Relaxed structures: I-42m V3S(110) on I-42d ZnSiAs2(110)

3 cells of V3S(110) on 2 of ZnSiAs2(110), with [1-1-1] along [1-11]; the film is strained by −0.3% and −3.9% in the plane and +1.6% along its normal. The learned potential PET-MAD placed the film on the substrate, for up to three pairs of terminations. DFT then relaxed up to 6 Å on each side of the interface, with the rest of the substrate held and the rest of the film rigid, and the same atoms of each slab alone.

The interface (48 As, 24 S, 24 Si, 72 V and 24 Zn atoms), relaxed in r2SCAN+rVV10:
192
Lattice="6.734 0 0 2.5526 12.8024 0 0 0 50.4" pbc="T T F"
As 1.37 3.942 6.97
As 6.013 10.343 6.97
As 5.725 0.596 7.274
As 3.635 6.998 7.274
Zn 6.029 3.013 7.769
Si 1.563 6.024 7.791
Zn 3.938 9.414 7.769
Si 6.207 12.425 7.791
Zn 2.264 3.272 9.213
Zn 6.907 9.673 9.213
As 2.271 0.794 9.265
Si 4.679 6.389 9.301
As 6.914 7.196 9.265
Si 2.588 12.79 9.301
As 4.592 4.024 9.406
As 2.501 10.425 9.406
Zn 3.385 0.008 11.323
As 5.685 0.818 11.259
Si 5.686 3.183 11.32
As 1.19 3.961 11.336
Zn 1.294 6.41 11.323
As 3.595 7.219 11.259
Si 3.595 9.584 11.32
As 5.833 10.363 11.336
As 4.556 3.96 13.233
As 2.466 10.362 13.233
Zn 0 0 13.283
As 2.293 0.841 13.333
Si 2.322 3.201 13.283
Zn 4.643 6.401 13.283
As 6.936 7.242 13.333
Si 6.965 9.602 13.283
As 1.248 4.041 15.21
As 5.891 10.442 15.21
Si 3.367 0 15.26
As 5.602 0.76 15.31
Zn 5.689 3.201 15.26
Si 1.276 6.401 15.26
As 3.511 7.161 15.31
Zn 3.598 9.602 15.26
Si 0 0 17.237
As 2.235 0.76 17.187
Zn 2.322 3.201 17.237
Si 4.643 6.401 17.237
As 6.878 7.161 17.187
Zn 6.965 9.602 17.237
As 4.615 4.041 17.287
As 2.524 10.442 17.287
Zn 3.367 0 19.214
As 5.66 0.841 19.164
Si 5.689 3.201 19.214
Zn 1.276 6.401 19.214
As 3.569 7.242 19.164
Si 3.598 9.602 19.214
As 1.189 3.96 19.264
As 5.833 10.362 19.264
As 4.556 3.96 21.141
As 2.466 10.362 21.141
Zn 0 0 21.191
As 2.293 0.841 21.241
Si 2.322 3.201 21.191
Zn 4.643 6.401 21.191
As 6.936 7.242 21.241
Si 6.965 9.602 21.191
As 1.248 4.041 23.118
As 5.891 10.442 23.118
Si 3.367 0 23.168
As 5.602 0.76 23.218
Zn 5.689 3.201 23.168
Si 1.276 6.401 23.168
As 3.511 7.161 23.218
Zn 3.598 9.602 23.168
As 2.247 0.766 25.086
Zn 2.378 3.205 25.113
Si 4.593 6.378 25.145
As 6.821 7.159 25.099
Zn 6.924 9.585 25.147
Si 2.576 12.748 25.148
As 4.671 4.013 25.195
As 2.487 10.393 25.184
Si 5.871 3.104 27.025
As 3.385 7.222 27.016
Zn 5.999 12.784 27.046
Si 3.526 9.594 27.149
As 5.743 10.36 27.137
As 5.804 0.747 27.155
As 1.322 3.987 27.15
Zn 7.775 6.39 27.206
Zn 4.464 6.123 28.827
As 2.252 10.349 29.018
Si 2.561 3.273 29.057
As 4.947 3.752 29.058
As 2.709 0.897 29.21
As 6.703 7.258 29.29
Si 6.514 9.713 29.252
Zn 0.119 0.506 29.479
V 1.741 2.093 31.218
V 5.993 2.441 31.162
V 2.904 4.844 31.248
V 3.357 10.871 31.152
V 4.212 0.587 31.324
V 4.851 6.652 31.291
V 8.207 9.114 31.276
V 5.758 10.563 31.494
V 7.311 6.375 31.551
S 2.695 7.179 31.552
S 7.464 4.103 31.797
S 7.886 11.389 31.807
S 3.878 2.814 31.885
S 4.717 12.583 31.942
S 6.2 8.357 32.1
V 6.71 0.325 32.376
V 5.327 4.61 32.537
V 3.963 8.857 32.529
V 8.304 7.919 33.649
V 3.481 6.226 33.722
V 6.841 12.206 33.738
V 2.381 1.101 33.822
V 4.933 1.942 33.769
V 7.14 2.7 33.764
V 2.883 3.659 33.776
V 7.743 5.314 33.83
V 2.15 10.496 33.757
V 4.336 11.252 33.823
V 5.752 6.936 33.88
V 6.417 9.653 33.958
V 6.646 0.286 34.972
V 5.263 4.544 35.003
V 3.872 8.819 35.009
S 3.879 2.813 35.696
S 7.377 4.048 35.727
S 2.479 7.08 35.658
S 7.82 11.333 35.675
S 4.58 12.607 35.738
S 5.968 8.327 35.789
V 4.196 0.546 36.19
V 1.737 2.058 36.198
V 2.796 4.822 36.189
V 7.089 6.321 36.206
V 8.141 9.067 36.183
V 5.681 10.615 36.218
V 5.988 2.381 36.47
V 4.594 6.649 36.47
V 3.2 10.916 36.47
V 6.679 0.243 37.823
V 5.286 4.511 37.823
V 3.892 8.778 37.823
V 3.48 2.668 38.089
V 1.021 4.186 38.09
V 2.087 6.936 38.089
V 6.361 8.453 38.09
V 7.427 11.203 38.089
V 4.967 12.721 38.09
S 4.569 0.674 38.549
S 3.175 4.942 38.549
S 8.515 9.209 38.549
S 1.331 1.916 38.568
S 6.671 6.184 38.568
S 5.278 10.451 38.568
V 5.929 2.428 39.289
V 4.535 6.696 39.289
V 3.142 10.963 39.289
V 3.512 1.544 40.449
V 2.118 5.811 40.449
V 7.458 10.079 40.449
V 1.051 0.548 40.493
V 1.656 3.184 40.481
V 4.143 4.107 40.53
V 6.391 4.816 40.493
V 6.996 7.451 40.481
V 2.749 8.375 40.53
V 4.998 9.083 40.493
V 5.602 11.719 40.481
V 8.089 12.642 40.53
V 5.954 2.325 41.84
V 4.56 6.593 41.84
V 3.166 10.86 41.84
S 1.456 1.918 42.489
S 6.796 6.185 42.489
S 5.402 10.452 42.489
V 1.343 4.236 42.586
V 6.683 8.503 42.586
V 5.289 12.771 42.586
V 3.629 2.706 42.694
V 2.235 6.973 42.694
V 7.575 11.241 42.694
V 0.114 0.102 42.899
V 5.454 4.37 42.899
V 4.06 8.637 42.899
S 4.73 0.766 43.554
S 3.336 5.033 43.554
S 1.942 9.301 43.554

The strained slab of I-42m V3S(110) alone (24 S and 72 V atoms), relaxed in r2SCAN+rVV10:
96
Lattice="6.734 0 0 2.5526 12.8024 0 0 0 25.92" pbc="T T F"
S 3.978 2.679 6.477
S 2.583 6.946 6.473
S 7.924 11.212 6.478
V 6.093 2.013 7.214
V 4.698 6.28 7.214
V 3.306 10.548 7.215
V 4.234 0.333 7.316
V 2.839 4.602 7.316
V 8.179 8.868 7.315
V 2 1.908 7.489
V 7.339 6.175 7.488
V 5.944 10.441 7.487
S 7.404 3.846 7.659
S 6.009 8.113 7.66
S 4.616 12.382 7.659
V 5.126 4.247 8.219
V 3.731 8.513 8.218
V 9.073 12.783 8.219
V 4.725 1.767 9.528
V 3.332 6.035 9.528
V 8.672 10.302 9.527
V 2.232 0.868 9.64
V 6.961 2.451 9.61
V 2.681 3.482 9.624
V 7.572 5.136 9.64
V 5.567 6.718 9.611
V 8.021 7.75 9.624
V 6.178 9.404 9.64
V 4.174 10.986 9.61
V 6.629 12.018 9.623
V 6.492 0.094 10.786
V 5.098 4.361 10.786
V 3.704 8.629 10.786
S 3.74 2.608 11.507
S 7.223 3.836 11.53
S 2.346 6.876 11.506
S 5.829 8.103 11.53
S 7.686 11.143 11.506
S 4.435 12.37 11.53
V 4.042 0.348 12.014
V 1.591 1.841 12.038
V 2.648 4.615 12.014
V 6.931 6.108 12.037
V 7.988 8.883 12.014
V 5.537 10.376 12.037
V 5.839 2.178 12.284
V 4.445 6.446 12.284
V 3.051 10.713 12.284
V 6.531 0.04 13.637
V 5.137 4.307 13.637
V 3.743 8.575 13.637
V 3.332 2.465 13.903
V 0.872 3.982 13.904
V 1.938 6.732 13.903
V 6.212 8.25 13.904
V 7.278 11 13.903
V 4.818 12.517 13.904
S 4.42 0.471 14.363
S 1.183 1.713 14.382
S 3.027 4.738 14.363
S 6.523 5.981 14.382
S 8.367 9.006 14.363
S 5.129 10.248 14.382
V 5.781 2.225 15.104
V 4.387 6.492 15.104
V 2.993 10.76 15.104
V 0.902 0.345 16.307
V 3.363 1.341 16.263
V 1.507 2.98 16.296
V 3.994 3.904 16.345
V 6.243 4.612 16.307
V 1.97 5.608 16.263
V 6.847 7.248 16.296
V 2.6 8.171 16.345
V 4.849 8.88 16.307
V 7.31 9.876 16.263
V 5.453 11.515 16.296
V 7.941 12.439 16.345
V 5.805 2.122 17.654
V 4.411 6.389 17.654
V 3.018 10.657 17.654
S 1.307 1.714 18.303
S 6.647 5.982 18.303
S 5.253 10.249 18.303
V 1.194 4.033 18.4
V 6.534 8.3 18.4
V 5.141 12.568 18.4
V 3.48 2.503 18.509
V 2.086 6.77 18.509
V 7.426 11.038 18.509
V 5.305 4.167 18.713
V 3.911 8.434 18.713
V 9.252 12.701 18.713
S 4.581 0.562 19.369
S 3.187 4.83 19.369
S 8.528 9.097 19.369
